Relaxed structures: P-4m2 AlInP2(112) [zincblende (110)] on P63mc ZnO(11-20)

2 cells of AlInP2(112) on 3 of ZnO(11-20), with [1-10] along [1-100]; the film is strained by −1.0% and −2.7% in the plane and +1.2% along its normal. The learned potential PET-MAD placed the film on the substrate, for up to three pairs of terminations. DFT then relaxed up to 6 Å on each side of the interface, with the rest of the substrate held and the rest of the film rigid, and the same atoms of each slab alone.

The strained slab of P-4m2 AlInP2(112) [zincblende (110)] alone (18 Al, 18 In and 36 P atoms), relaxed in r2SCAN+rVV10:
72
Lattice="0 5.5981 0 -15.6056 0 0 0 0 30.24" pbc="T T F"
P -10.802 5.097 6.67
P -2.999 5.096 6.67
P -14.9 4.869 6.873
P -7.097 4.869 6.873
In -12.887 0.624 7.385
In -5.085 0.624 7.384
Al -8.916 0.558 7.452
Al -1.114 0.558 7.451
P -8.865 2.347 8.949
P -1.062 2.347 8.949
In -10.898 3.821 8.891
In -3.095 3.821 8.891
Al -14.804 3.783 8.969
Al -7.001 3.782 8.968
P -12.932 2.369 9.162
P -5.129 2.368 9.162
P -14.727 5.141 10.946
P -6.924 5.14 10.946
Al -12.847 0.96 11.082
In -8.97 0.99 11.089
Al -5.044 0.96 11.082
In -1.167 0.99 11.089
P -10.99 5.109 11.114
P -3.188 5.108 11.114
P -12.773 2.35 12.992
P -4.971 2.35 12.992
In -14.806 3.808 13.093
Al -10.912 3.78 13.085
In -7.003 3.808 13.093
Al -3.109 3.78 13.085
P -9.045 2.362 13.186
P -1.242 2.362 13.186
P -10.834 5.149 15.022
P -3.031 5.149 15.022
In -12.866 1.009 15.123
Al -8.972 0.981 15.116
In -5.063 1.009 15.123
Al -1.169 0.981 15.116
P -14.908 5.161 15.216
P -7.105 5.161 15.216
P -8.894 2.35 17.053
P -1.091 2.35 17.053
Al -14.835 3.78 17.146
Al -7.032 3.78 17.146
P -12.968 2.362 17.247
P -5.165 2.362 17.247
In -10.926 3.808 17.154
In -3.123 3.808 17.154
Al -12.895 0.96 19.147
In -8.97 0.988 19.149
Al -5.092 0.96 19.147
In -1.167 0.988 19.149
P -14.752 5.109 19.114
P -6.949 5.109 19.114
P -11.017 5.141 19.297
P -3.214 5.141 19.297
P -12.815 2.373 21.064
P -5.012 2.373 21.064
P -9.079 2.334 21.29
P -1.276 2.334 21.29
In -14.856 3.812 21.328
Al -10.935 3.772 21.269
In -7.053 3.812 21.328
Al -3.132 3.772 21.269
Al -9.03 0.549 22.795
Al -1.227 0.549 22.795
In -12.866 0.623 22.819
In -5.063 0.623 22.819
P -10.861 4.878 23.36
P -3.058 4.878 23.36
P -14.938 5.087 23.552
P -7.136 5.087 23.552
